Relaxed structures: In0.4375Ga0.5625As/AlAs0.8125Sb0.1875 on In0.25Ga0.75As(001)

Each layer is strained to the substrate's lattice, and an alloy is one quasirandom cell.

A superlattice of the two layers (Al24As44Ga14In10Sb4), relaxed in r2SCAN:
96
Lattice="8.1459 0 0 0 8.1459 0 0 0 35.0269" pbc="T T T"
Ga 4.09 0.07 0.819
Ga 4.089 4 0.775
In 8.123 4.08 0.755
In 8.124 8.138 0.762
As 2.132 4.131 2.22
As 6.027 0.027 2.334
As 6.006 4.048 2.296
As 2.114 8.083 2.259
Ga 6.067 2.056 3.746
Ga 2.094 6.088 3.683
Ga 6.054 6.093 3.686
In 2.062 2.051 3.779
As 8.144 6.026 5.022
As 8.024 2.129 5.195
As 4.077 6.108 5.16
As 4.182 2.033 5.295
Ga 4.102 4.111 6.611
Ga 8.101 4.128 6.598
Ga 4.112 8.104 6.62
In 8.107 8.099 6.627
As 2.04 4.082 7.943
As 2.148 0 8.043
As 6.088 4.182 8.064
As 5.996 8.04 8.163
In 2.111 2.069 9.613
In 6.05 2.063 9.619
In 2.1 6.085 9.615
Ga 6.048 6.084 9.614
As 8.04 6.104 10.997
As 0.009 2.039 11.121
As 4.182 6.084 11.22
As 4.081 2.055 11.347
Ga 4.115 4.112 12.708
In 8.106 4.114 12.662
Ga 4.115 8.102 12.671
In 8.107 8.102 12.652
As 2.123 4.193 14.117
As 2.13 8.021 14.099
As 6.025 4.08 14.244
As 6.018 8.137 14.226
In 2.081 2.03 15.565
Ga 6.06 2.032 15.622
Ga 2.075 6.111 15.625
Ga 6.076 6.112 15.644
As 8.063 2.032 17.031
As 0.005 6.113 17.015
As 4.151 2.034 17.149
As 4.071 6.111 17.087
Al 8.13 0.013 18.421
Al 8.13 4.06 18.414
Al 4.086 4.085 18.492
Al 4.086 8.133 18.495
As 2.012 0.023 19.838
As 2.011 4.049 19.835
As 6.133 0.005 19.871
As 6.134 4.067 19.867
Al 1.942 6.109 21.195
Al 6.206 6.108 21.233
Al 2.035 2.037 21.287
Al 6.111 2.037 21.294
As 0.002 2.037 22.683
As 4.071 2.037 22.724
As 0.011 6.109 22.696
Sb 4.064 6.109 22.73
Al 0.004 0.008 24.085
Al 0.004 4.066 24.085
Al 4.071 0.098 24.24
Al 4.071 3.976 24.24
As 1.976 0.017 25.563
As 6.171 0.016 25.559
As 1.976 4.057 25.562
As 6.171 4.058 25.558
Al 1.91 2.037 26.972
Al 6.238 2.038 26.972
Al 1.927 6.109 26.955
Al 6.221 6.109 26.954
As 0.003 2.039 28.493
Sb 4.073 2.038 28.45
As 0.001 6.109 28.494
Sb 4.073 6.109 28.458
Al 0.004 0.018 29.908
Al 0.004 4.056 29.915
Al 4.072 0.004 30.072
Al 4.072 4.069 30.075
As 1.999 0.023 31.395
As 6.15 0.03 31.382
As 6.148 4.043 31.389
As 2.001 4.051 31.403
Al 6.198 6.113 32.72
Al 6.103 2.033 32.848
Al 1.955 6.113 32.756
Al 2.044 2.033 32.852
As 8.145 2.033 34.186
As 8.132 6.112 34.163
As 4.075 2.025 34.317
Sb 4.096 6.12 34.286
